Relaxed structures: P63/mmc Nd(0001) on Pnma TiSi(001)

4 cells of Nd(0001) on 2 of TiSi(001), with [2-1-10] along [010]; the film is strained by +1.7% and −1.7% in the plane and −0.1% along its normal. The learned potential PET-MAD placed the film on the substrate, for up to three pairs of terminations. DFT then relaxed up to 6 Å on each side of the interface, with the rest of the substrate held and the rest of the film rigid, and the same atoms of each slab alone.

The interface (Nd16Si20Ti20), relaxed in r2SCAN+rVV10:
56
Lattice="-7.2539 0 0 -3.6269 -6.4998 0 0 0 35.84" pbc="T T F"
Si -8.162 -6.284 6.871
Si -4.535 -6.284 6.871
Ti -6.35 -4.592 6.969
Ti -2.723 -4.592 6.969
Si -8.163 -2.946 7.795
Si -4.536 -2.946 7.795
Ti -6.349 -1.117 8.03
Ti -2.722 -1.117 8.03
Ti -8.162 -5.337 9.318
Ti -4.535 -5.337 9.318
Si -6.348 -3.519 9.353
Si -2.721 -3.519 9.353
Si -6.348 -0.286 10.429
Si -2.721 -0.286 10.429
Ti -8.161 -2.097 10.478
Ti -4.534 -2.097 10.478
Si -8.161 -6.214 11.849
Si -4.534 -6.214 11.849
Ti -6.347 -4.393 11.766
Ti -2.72 -4.393 11.766
Si -8.161 -2.964 12.899
Si -4.534 -2.964 12.899
Ti -6.347 -1.153 12.969
Ti -2.72 -1.153 12.969
Ti -8.16 -5.353 14.259
Ti -4.533 -5.353 14.259
Si -6.347 -3.537 14.351
Si -2.72 -3.537 14.351
Si -6.347 -0.282 15.367
Si -2.72 -0.282 15.367
Ti -8.162 -2.126 15.501
Ti -4.535 -2.126 15.501
Ti -6.345 -4.388 16.748
Ti -2.718 -4.388 16.748
Si -8.159 -6.213 16.871
Si -4.532 -6.213 16.871
Ti -6.346 -1.284 17.765
Ti -2.719 -1.284 17.765
Si -8.158 -3.114 18.033
Si -4.531 -3.115 18.034
Nd -8.196 -5.729 19.835
Nd -4.57 -5.728 19.835
Nd -6.338 -2.578 20.404
Nd -2.711 -2.578 20.404
Nd -6.475 -0.426 23.089
Nd -2.848 -0.426 23.091
Nd -8.192 -3.685 23.206
Nd -4.566 -3.684 23.208
Nd -6.367 -4.815 26.143
Nd -2.74 -4.815 26.143
Nd -4.553 -1.565 26.143
Nd -0.926 -1.565 26.143
Nd -8.195 -3.766 28.973
Nd -4.568 -3.766 28.973
Nd -6.381 -0.516 28.973
Nd -2.754 -0.516 28.973

The strained slab of P63/mmc Nd(0001) alone (Nd16), relaxed in r2SCAN+rVV10:
16
Lattice="-7.2539 0 0 -3.6269 -6.4998 0 0 0 22.4" pbc="T T F"
Nd -3.228 -5.398 6.834
Nd -5.03 -2.177 6.833
Nd -1.421 -2.187 6.849
Nd -6.862 -5.432 6.944
Nd -6.848 -0.989 9.641
Nd -8.683 -4.237 9.704
Nd -5.048 -4.243 9.693
Nd -3.231 -1.022 9.717
Nd -6.891 -5.514 12.797
Nd -3.264 -5.514 12.797
Nd -5.077 -2.264 12.797
Nd -1.45 -2.264 12.797
Nd -8.719 -4.465 15.627
Nd -5.091 -4.465 15.627
Nd -6.905 -1.215 15.627
Nd -3.278 -1.215 15.627
